Relaxed surfaces of Li2NbTaO4 (Pmma)

Miller indices refer to the conventional cell with roughly a = 10.5 Å, b = 2.9 Å, c = 5.0 Å. A slab's termination, or an adsorbate's site, needn't be the most stable one. Unless it was free, the lattice is the bulk crystal's, which may come from another functional.

A (100) slab (8 Li, 4 Nb, 16 O and 4 Ta atoms), relaxed in r2SCAN:
32
Lattice="5.0206 0 0 0 5.7952 0 0 0 25.3543" pbc="T T F"
Li 0.008 0.09 7.814
Li 2.506 4.249 7.84
O 0.831 4.386 8.7
O 3.381 5.753 8.707
O 0.802 1.433 8.769
O 3.357 2.916 8.776
Ta 4.181 1.46 10.05
Nb 1.672 0.011 10.07
Nb 1.655 2.888 10.051
Ta 4.201 4.337 10.071
O 3.374 0.002 11.386
O 0.804 1.452 11.39
O 3.359 2.897 11.388
O 0.825 4.344 11.392
Li 5.014 0.001 12.673
Li 2.52 1.449 12.683
Li 0.006 2.899 12.681
Li 2.5 4.346 12.671
O 4.195 1.446 13.962
O 1.647 2.9 13.968
O 4.216 4.349 13.965
O 1.662 5.794 13.967
Ta 0.819 1.439 15.283
Nb 3.349 2.908 15.285
Ta 0.839 4.357 15.305
Nb 3.366 5.786 15.303
O 1.663 0.018 16.578
O 1.639 2.855 16.647
O 4.219 4.331 16.585
O 4.189 1.489 16.654
Li 2.515 1.351 17.514
Li 5.013 2.987 17.54

A (100) slab (4 Li, 2 Nb, 8 O and 2 Ta atoms), relaxed in r2SCAN with the first 8 atoms held:
16
Lattice="2.8976 0 0 0 5.0206 0 0 0 24.0711" pbc="T T F"
Nb 0 1.664 10.064
Ta 1.449 4.193 10.064
O 1.449 0.816 11.394
O 0 3.367 11.389
Li 0 0 12.677
Li 1.449 2.51 12.677
O 0 1.653 13.965
O 1.449 4.205 13.96
Li 0 0.001 7.545
Li 1.449 2.504 7.567
O 1.449 0.815 8.688
O 0 3.367 8.698
Ta 1.449 0.833 15.319
Nb 0 3.348 15.305
O 0 1.65 16.465
O 1.449 4.21 16.472
